Relaxed structures from a DFT study of the gas-phase ligand exchange RhCl(CO)2 + SiH2I2 → RhI(CO)2 + SiH2ClI

They can include metastable forms and fragments. Learned potentials proposed many of the starting structures.

The products' complex (2 C, 1 Cl, 2 H, 2 I, 2 O, 1 Rh and 1 Si atoms, singlet), relaxed in ωB97X-D3(BJ):
11
pbc="F F F"
Rh -0.033 0.959 0.409
C 1.4 0.334 1.542
O 2.243 -0.038 2.196
C -1.478 0.214 1.435
O -2.333 -0.255 2.009
Cl 1.433 -2.046 -0.566
I -1.841 1.711 -1.28
Si -0.08 -0.762 -1.158
H -1.319 -1.533 -0.934
H 0.155 -0.464 -2.574
I 1.854 1.881 -1.079

The reactants' complex (2 C, 1 Cl, 2 H, 2 I, 2 O, 1 Rh and 1 Si atoms, singlet), relaxed in ωB97X-D3(BJ):
11
pbc="F F F"
Rh 0.306 1.22 -0.355
C 0.187 2.82 0.587
O 0.111 3.795 1.172
C 1.007 2.078 -1.868
O 1.431 2.567 -2.8
Cl 0.439 -0.813 -1.49
I -0.671 -0.159 1.671
Si -0.577 -2.396 0.616
H 0.802 -2.862 0.449
H -1.569 -2.537 -0.453
I -1.466 -3.714 2.473
